Relaxed surfaces of Sc2Zr2Co2In5 (P2/m)

Miller indices refer to the conventional cell with roughly a = 7.5 Å, b = 3.3 Å, c = 9.2 Å, beta = 94.6°. A slab's termination, or an adsorbate's site, needn't be the most stable one. Unless it was free, the lattice is the bulk crystal's, which may come from another functional.

A (001) slab (4 Co, 10 In, 4 Sc and 4 Zr atoms, net moment 0.3 μB), relaxed in r2SCAN with the first 11 atoms held:
22
Lattice="3.283 0 0 0 7.4415 0 0 0 32.0079" pbc="T T F"
In 1.641 6.662 6.18
In 1.641 4.076 7.5
Sc 0 1.449 7.699
In 1.641 6.723 9.279
Co 1.641 2.125 9.573
Zr 0 4.133 10.27
Zr 0 1.014 11.387
Co 1.641 3.02 12.044
In 1.641 5.84 12.362
Sc 0 3.692 13.968
In 1.641 1.143 14.101
In 1.641 5.908 15.401
In 1.641 3.227 16.708
Sc 0 0.676 16.849
In 1.641 5.952 18.434
Co 1.641 1.358 18.786
Zr 0 3.38 19.425
Zr 0 0.198 20.488
Co 1.641 2.239 21.211
In 1.641 5.088 21.621
Sc 0 2.819 22.976
In 1.641 0.245 23.27

A (001) slab with N added as an adsorbate (8 Co, 20 In, 1 N, 8 Sc and 8 Zr atoms, net moment 1.4 μB), relaxed in r2SCAN with the first 22 atoms held:
45
Lattice="6.5659 0 0 0 7.4415 0 0 0 32.0079" pbc="T T F"
In 1.641 6.662 6.18
In 4.924 6.662 6.18
In 1.641 4.076 7.5
In 4.924 4.076 7.5
Sc 0 1.449 7.699
Sc 3.283 1.449 7.699
In 1.641 6.723 9.279
In 4.924 6.723 9.279
Co 1.641 2.125 9.573
Co 4.924 2.125 9.573
Zr 0 4.133 10.27
Zr 3.283 4.133 10.27
Zr 0 1.014 11.387
Zr 3.283 1.014 11.387
Co 1.641 3.02 12.044
Co 4.924 3.02 12.044
In 1.641 5.84 12.362
In 4.924 5.84 12.362
Sc 0 3.692 13.968
Sc 3.283 3.692 13.968
In 1.641 1.143 14.101
In 4.924 1.143 14.101
In 1.641 5.909 15.397
In 4.924 5.911 15.404
In 1.641 3.241 16.72
In 4.924 3.24 16.715
Sc 0.001 0.688 16.841
Sc 3.281 0.688 16.841
In 1.641 5.982 18.418
In 4.924 5.967 18.436
Co 1.641 1.387 18.789
Co 4.924 1.386 18.758
Zr 0 3.371 19.444
Zr 3.283 3.371 19.444
Zr 3.298 0.248 20.475
Zr 6.551 0.248 20.475
Co 4.924 2.267 21.206
Co 1.641 2.206 21.266
In 1.641 5.144 21.428
In 4.924 5.153 21.53
Sc 3.357 3.045 23.126
Sc 6.492 3.045 23.126
In 4.924 0.279 23.254
N 1.641 2.183 23.271
In 1.641 7.43 23.443

A (001) slab with N added as an adsorbate (8 Co, 20 In, 1 N, 8 Sc and 8 Zr atoms, net moment 1.4 μB), relaxed in r2SCAN with the first 22 atoms held:
45
Lattice="6.5659 0 0 0 7.4415 0 0 0 32.0079" pbc="T T F"
In 1.641 6.662 6.18
In 4.924 6.662 6.18
In 1.641 4.076 7.5
In 4.924 4.076 7.5
Sc 0 1.449 7.699
Sc 3.283 1.449 7.699
In 1.641 6.723 9.279
In 4.924 6.723 9.279
Co 1.641 2.125 9.573
Co 4.924 2.125 9.573
Zr 0 4.133 10.27
Zr 3.283 4.133 10.27
Zr 0 1.014 11.387
Zr 3.283 1.014 11.387
Co 1.641 3.02 12.044
Co 4.924 3.02 12.044
In 1.641 5.84 12.362
In 4.924 5.84 12.362
Sc 0 3.692 13.968
Sc 3.283 3.692 13.968
In 1.641 1.143 14.101
In 4.924 1.143 14.101
In 1.641 5.907 15.4
In 4.924 5.913 15.404
In 1.641 3.223 16.704
In 4.924 3.232 16.704
Sc 3.285 0.686 16.84
Sc 6.564 0.686 16.84
In 1.641 5.977 18.396
In 4.924 5.96 18.456
Co 4.924 1.331 18.78
Co 1.641 1.354 18.817
Zr 3.294 3.368 19.391
Zr 6.554 3.368 19.391
Zr 3.288 0.235 20.526
Zr 6.561 0.235 20.526
Co 1.641 2.314 21.235
Co 4.924 2.252 21.192
In 1.641 5.119 21.508
In 4.924 4.978 21.632
N 1.641 3.484 22.956
In 1.641 0.155 23.241
In 4.924 0.057 23.264
Sc 3.362 2.657 23.261
Sc 6.487 2.657 23.261
